Relaxed point defects in BaNaP7 (P21/m)

Each is one defect in a periodic cell, named by the atoms that it adds and removes. Nearby atoms may have rearranged, and its site needn't be the most stable one. Unless it was free, the lattice is the bulk crystal's, which may come from another functional.

One interstitial H atom (Ba8HNa8P56, charge +1), relaxed in r2SCAN+rVV10:
73
Lattice="4.4096 6.8987 10.555 -4.4096 6.8987 -10.555 -7.9558 0 11.0563" pbc="T T T"
P -6.866 6.957 -6.779
Na -2.94 8.63 -5.676
P -3.648 6.809 -3.579
P -5.001 5.157 -3.212
P -2.106 4 -2.163
P -2.088 6.342 -2.203
P -2.096 10.889 -2.183
P -8.279 6.359 -1.917
Ba -5.551 8.58 -1.623
P -5.141 5.203 -1.011
P -3.061 5.203 -0.548
P -3.079 1.735 0.772
P -3.165 8.618 0.758
P -9.38 8.7 0.989
H -6.78 9.58 0.999
P -0.997 1.73 1.231
P -1.081 8.63 1.214
P -7.308 8.36 1.537
Ba -0.593 5.202 1.713
Ba -0.587 12.062 1.714
Ba -6.673 5.019 1.963
P -4.022 2.899 2.427
P -4.114 7.446 2.405
P -4.126 9.789 2.396
P -10.248 7.524 2.655
P -1.129 1.731 3.43
P -1.222 8.639 3.41
P -7.33 8.649 3.74
P -2.563 10.311 3.741
P -2.455 3.407 3.775
P -2.541 6.956 3.755
P -8.719 3.422 4.009
P -8.631 6.942 3.952
P -8.599 10.362 3.984
Na 1.413 8.632 4.871
Na -4.696 1.733 5.128
Na -4.648 8.621 5.163
Na -3.236 5.173 5.944
Na -3.235 12.074 5.941
Na -9.379 5.158 6.193
P 0.754 3.508 7.005
P 0.705 6.838 7.066
P 0.74 10.376 7.05
P -5.436 3.489 7.306
P -5.419 6.841 7.328
P -5.44 10.402 7.315
P -0.611 5.149 7.375
P -6.759 5.17 7.643
P -6.774 12.079 7.638
P 2.279 6.334 8.409
P -3.862 3.975 8.651
P -3.847 6.318 8.666
P -3.868 10.913 8.655
Ba -1.197 8.622 9.083
Ba -7.455 1.716 9.254
Ba -7.378 8.624 9.334
P -0.743 5.104 9.58
P -6.898 5.154 9.842
P -6.906 12.093 9.837
P 1.34 5.119 10.029
P -4.816 5.144 10.305
P -4.823 12.094 10.295
P -4.896 8.62 11.588
P -2.813 8.631 12.059
Ba -2.293 5.39 12.565
P 0.385 7.467 12.984
P -5.864 7.464 13.233
P -5.864 9.804 13.21
P -5.808 2.938 13.254
P -2.961 8.65 14.263
P -4.307 6.986 14.604
Na -4.988 5.206 16.774
P -1.034 6.852 17.848

One interstitial H atom (Ba8HNa8P56, charge -1), loosely relaxed in r2SCAN+rVV10:
73
Lattice="4.4096 6.8987 10.555 -4.4096 6.8987 -10.555 -7.9558 0 11.0563" pbc="T T T"
P -6.905 6.927 -6.817
Na -2.955 8.607 -5.593
P -3.641 6.804 -3.428
P -4.971 5.13 -3.1
P -2.073 3.99 -2.051
P -2.069 6.316 -2.063
P -2.106 10.914 -2.108
P -8.198 6.342 -1.878
Ba -5.582 8.585 -1.457
P -5.145 5.144 -0.902
P -3.068 5.157 -0.435
P -3.106 1.739 0.777
P -3.083 8.608 0.752
P -1.022 1.72 1.241
P -9.421 8.493 1.151
P -1.007 8.608 1.233
P -7.315 8.567 1.483
Ba -0.523 5.163 1.708
Ba -0.568 12.053 1.693
Ba -6.746 5.162 2.103
P -4.052 2.898 2.431
P -4.077 7.452 2.384
P -4.08 9.79 2.363
P -10.267 7.375 2.869
P -1.171 1.713 3.444
P -1.193 8.615 3.43
P -7.342 8.656 3.679
P -2.521 10.301 3.725
P -2.491 3.397 3.793
P -2.524 6.937 3.751
P -8.696 10.313 4.018
P -8.642 3.365 4.161
P -8.628 6.978 4.165
Na 1.431 8.611 4.926
Na -4.662 1.674 5.084
Na -4.714 8.657 5.067
Na -3.173 12.064 5.951
Na -3.389 5.267 6.068
Na -9.483 5.157 6.257
P -5.71 3.434 6.997
P 0.673 6.811 7.037
P -5.823 6.913 6.98
P 0.758 3.471 7.087
P 0.775 10.351 7.157
P -5.357 10.409 7.282
P -0.631 5.113 7.358
P -6.896 5.158 7.578
P -6.694 12.09 7.63
P 2.246 6.357 8.41
P -4.146 6.922 8.448
P -4.085 3.478 8.476
P -3.81 10.884 8.657
Ba -1.287 8.578 9.091
Ba -7.318 1.753 9.291
Ba -7.144 8.538 9.341
H -4.514 2.447 9.402
P -0.8 5.143 9.549
P -6.741 5.122 9.776
P -4.579 5.236 9.755
P -6.844 12.076 9.828
P 1.281 5.186 10.05
P -4.768 12.059 10.299
P -4.916 8.687 11.685
P -2.828 8.653 12.093
Ba -2.464 5.174 12.422
P 0.335 7.446 12.955
P -5.904 2.843 13.323
P -5.843 7.462 13.31
P -5.819 9.822 13.369
P -2.907 8.599 14.289
P -4.246 6.931 14.613
Na -4.964 5.161 16.808
P -0.929 6.866 17.877

One interstitial H atom (Ba8HNa8P56, atomic moments summing to 0.4 μB), loosely relaxed in r2SCAN+rVV10:
73
Lattice="4.4096 6.8987 10.555 -4.4096 6.8987 -10.555 -7.9558 0 11.0563" pbc="T T T"
P -6.914 6.923 -6.813
Na -2.957 8.606 -5.616
P -3.631 6.816 -3.446
P -4.954 5.134 -3.121
P -2.055 4.01 -2.059
P -2.072 6.335 -2.07
P -2.126 10.913 -2.116
P -8.218 6.317 -1.886
Ba -5.568 8.575 -1.459
P -5.132 5.15 -0.924
P -3.058 5.17 -0.44
P -3.092 1.735 0.778
P -3.082 8.599 0.758
P -9.401 8.486 1.135
P -1.008 8.593 1.248
P -1.013 1.724 1.253
P -7.297 8.563 1.474
Ba -0.574 12.058 1.706
Ba -0.549 5.158 1.766
Ba -6.75 5.154 2.055
P -4.062 2.889 2.422
P -4.083 7.454 2.393
P -4.073 9.793 2.36
P -10.259 7.365 2.848
P -1.192 8.618 3.446
P -1.176 1.706 3.455
P -7.337 8.648 3.672
P -2.519 10.307 3.726
P -2.508 3.38 3.795
P -2.536 6.95 3.771
P -8.693 10.303 4.007
P -8.662 3.369 4.095
P -8.619 6.966 4.145
Na 1.447 8.604 4.912
Na -4.693 1.667 5.076
Na -4.718 8.7 5.058
Na -3.177 12.058 5.949
Na -3.244 5.174 6.005
Na -9.49 5.15 6.226
P -5.705 3.517 7.003
P 0.684 6.821 7.038
P 0.741 3.475 7.072
P -5.619 6.833 7.063
P 0.81 10.367 7.133
P -5.41 10.41 7.285
P -0.625 5.131 7.364
P -6.73 12.102 7.632
P -6.921 5.192 7.683
P 2.249 6.354 8.413
P -4.103 3.512 8.507
P -4.062 6.865 8.515
P -3.842 10.879 8.649
Ba -1.205 8.628 9.099
Ba -7.355 1.745 9.309
Ba -7.297 8.62 9.348
H -4.589 2.5 9.417
P -0.801 5.152 9.552
P -6.743 5.181 9.849
P -6.875 12.082 9.828
P -4.581 5.21 9.854
P 1.28 5.185 10.054
P -4.795 12.048 10.297
P -4.931 8.645 11.647
P -2.839 8.626 12.054
Ba -2.399 5.167 12.475
P 0.338 7.441 12.946
P -5.893 2.832 13.305
P -5.854 7.439 13.289
P -5.843 9.798 13.319
P -2.925 8.599 14.252
P -4.256 6.928 14.597
Na -4.988 5.153 16.783
P -0.954 6.869 17.88
